Relaxed point defects in Ta3Si (P42/n)

Each is one defect in a periodic cell, named by the atoms that it adds and removes. Nearby atoms may have rearranged, and its site needn't be the most stable one. Unless it was free, the lattice is the bulk crystal's, which may come from another functional.

Cu in place of one Ta atom (CuSi16Ta47), relaxed in r2SCAN:
64
Lattice="0 0 10.3872 0 -10.1681 -5.1936 10.1681 0 5.1936" pbc="T T T"
Ta 2.738 -9.108 -2.731
Si 0.452 -7.948 -2.446
Ta 5.449 -9.527 -1.233
Si 2.861 -9.709 -0.171
Si 2.229 -5.55 -0.138
Ta 1.053 -7.824 0.13
Ta 4.02 -7.435 0.117
Ta 3.404 -3.565 1.145
Ta 1.663 -1.505 1.135
Ta 0.364 -4.459 1.241
Ta 9.502 -9.809 1.379
Ta 6.611 -8.488 1.446
Ta 8.704 -6.729 1.437
Ta 5.711 -5.454 1.366
Si 5.539 -2.87 2.442
Ta 2.737 -9.108 2.466
Ta 2.335 -6.144 2.517
Si 4.625 -7.316 2.75
Ta 7.823 -4.037 2.681
Si 0.445 -7.932 2.757
Ta 3.548 -1.679 3.732
Ta 4.414 -4.722 3.83
Ta 1.475 -3.419 3.766
Ta 0.629 -0.37 3.828
Ta 9.841 -5.693 3.923
Ta 5.461 -9.523 3.964
Ta 6.759 -6.593 4.039
Ta 8.495 -8.645 4.063
Si 2.886 -9.723 5.023
Ta 9.125 -2.357 5.038
Si 2.135 -5.536 5.103
Ta 6.144 -2.75 5.059
Ta 1.077 -7.908 5.297
Ta 4.01 -7.404 5.301
Si 7.961 -4.632 5.334
Si 7.306 -0.467 5.352
Ta 3.425 -3.581 6.342
Ta 1.696 -1.502 6.326
Ta 4.716 -0.653 6.414
Cu 0.504 -4.229 6.457
Ta 9.521 -9.798 6.566
Ta 6.593 -8.498 6.647
Ta 8.644 -6.758 6.646
Ta 5.742 -5.449 6.56
Si 5.554 -2.868 7.634
Si 9.707 -2.226 7.624
Ta 2.295 -6.139 7.675
Si 4.605 -7.299 7.936
Ta 7.847 -4.037 7.921
Ta 7.431 -1.063 7.921
Ta 1.53 -3.432 8.946
Ta 3.565 -1.689 8.936
Ta 4.428 -4.725 9.014
Ta 0.646 -0.372 9.006
Ta 8.491 -8.653 9.244
Ta 6.738 -6.617 9.238
Ta 9.813 -5.732 9.232
Ta 6.132 -2.736 10.269
Ta 9.11 -2.334 10.273
Si 7.905 -4.631 10.528
Si 7.314 -0.462 10.551
Ta 4.722 -0.653 11.616
Si 9.731 -2.247 12.809
Ta 7.446 -1.061 13.115
